Relaxed surfaces of CdP2 (Pna21)

Miller indices refer to the conventional cell with roughly a = 9.9 Å, b = 5.4 Å, c = 5.2 Å. A slab's termination, or an adsorbate's site, needn't be the most stable one. Unless it was free, the lattice is the bulk crystal's, which may come from another functional.

A (100) slab (4 Cd and 8 P atoms), relaxed in r2SCAN:
12
Lattice="5.2018 0 0 0 5.4339 0 0 0 22.3685" pbc="T T F"
P 3.323 2.934 7.332
Cd 5.034 4.802 7.608
P 4.439 1.59 8.628
P 1.941 3.946 8.761
P 0.858 2.44 9.892
Cd 2.648 0.587 10.214
Cd 0.047 3.304 12.155
P 3.459 5.157 12.476
P 4.541 1.229 13.607
P 1.838 4.306 13.74
Cd 2.434 2.086 14.761
P 0.722 0.217 15.037

A (100) slab with CO added as an adsorbate (1 C, 8 Cd, 1 O and 16 P atoms), relaxed in r2SCAN with the first 12 atoms held:
26
Lattice="5.2018 5.4339 0 -5.2018 5.4339 0 0 0 22.3685" pbc="T T F"
P -1.879 2.934 6.082
P -1.879 8.368 6.082
Cd -0.167 4.802 6.358
Cd -0.167 10.236 6.358
P -0.763 1.59 7.378
P -0.763 7.023 7.378
P -3.261 3.946 7.511
P 1.941 3.946 7.511
P 0.858 2.44 8.642
P 0.858 7.874 8.642
Cd -2.554 6.021 8.964
Cd 2.648 6.021 8.964
Cd 0.034 3.312 10.895
Cd 0.049 8.734 10.909
P -1.751 5.163 11.229
P 3.461 5.151 11.226
P -0.665 1.238 12.342
P -0.68 6.672 12.371
P -3.363 4.322 12.494
P 1.833 4.292 12.478
Cd 2.431 7.527 13.495
Cd -2.71 7.553 13.647
P -4.47 5.689 13.771
P 0.729 5.651 13.773
C 3.101 3.269 15.753
O 3.162 4.086 16.524
